Relaxed surfaces of CaSi2O5 (C2/c)

Miller indices refer to the conventional cell with roughly a = 6.3 Å, b = 8.4 Å, c = 6.5 Å, beta = 113.2°. A slab's termination, or an adsorbate's site, needn't be the most stable one. Unless it was free, the lattice is the bulk crystal's, which may come from another functional.

A (100) slab (8 Ca, 40 O and 16 Si atoms), relaxed in r2SCAN:
64
Lattice="6.5608 0 0 0 8.3924 0 0 0 26.077" pbc="T T F"
O 2.075 0.683 7.615
O 5.356 7.709 7.615
O 4.175 2.483 8.168
O 0.895 5.909 8.168
Ca 6.352 1.321 8.316
Ca 3.072 7.071 8.316
O 6.24 3.72 8.429
O 2.959 4.673 8.429
Si 2.856 1.608 8.647
Si 6.136 6.784 8.647
Si 4.558 4.034 8.846
Si 1.277 4.359 8.846
O 1.731 2.688 9.221
O 5.011 5.705 9.221
O 3.418 0.594 9.813
O 0.137 7.798 9.813
O 4.354 3.622 10.475
O 1.074 4.77 10.475
O 6.101 1.659 10.921
O 2.821 6.733 10.921
Si 3.247 0.01 11.467
Si 6.528 8.382 11.467
O 1.604 0.5 11.576
Si 4.944 2.576 11.603
Ca 1.591 2.758 11.634
Ca 4.872 5.635 11.634
Si 1.664 5.816 11.603
O 4.884 7.892 11.576
O 3.696 1.669 12.123
O 0.415 6.723 12.123
O 5.553 3.567 12.731
O 2.273 4.825 12.731
O 6.31 0.629 13.346
O 3.029 7.764 13.346
O 1.606 2.527 13.954
O 4.887 5.866 13.954
Ca 3.711 1.439 14.443
Ca 0.43 6.954 14.443
Si 0.358 1.62 14.474
O 3.698 3.696 14.501
O 0.418 4.697 14.501
Si 3.638 6.773 14.474
Si 2.055 4.186 14.61
Si 5.335 4.206 14.61
O 5.762 2.537 15.156
O 2.481 5.855 15.156
O 0.948 0.574 15.602
O 4.228 7.818 15.602
O 1.884 3.602 16.264
O 5.165 4.791 16.264
O 3.571 1.509 16.856
O 0.291 6.884 16.856
Si 0.744 0.163 17.231
Si 4.025 8.23 17.231
Si 2.446 2.588 17.43
Si 5.726 5.804 17.43
O 5.623 0.476 17.648
O 2.343 7.916 17.648
Ca 5.51 2.875 17.761
Ca 2.23 5.518 17.761
O 1.127 1.713 17.909
O 4.407 6.68 17.909
O 3.227 3.513 18.462
O 6.507 4.879 18.462
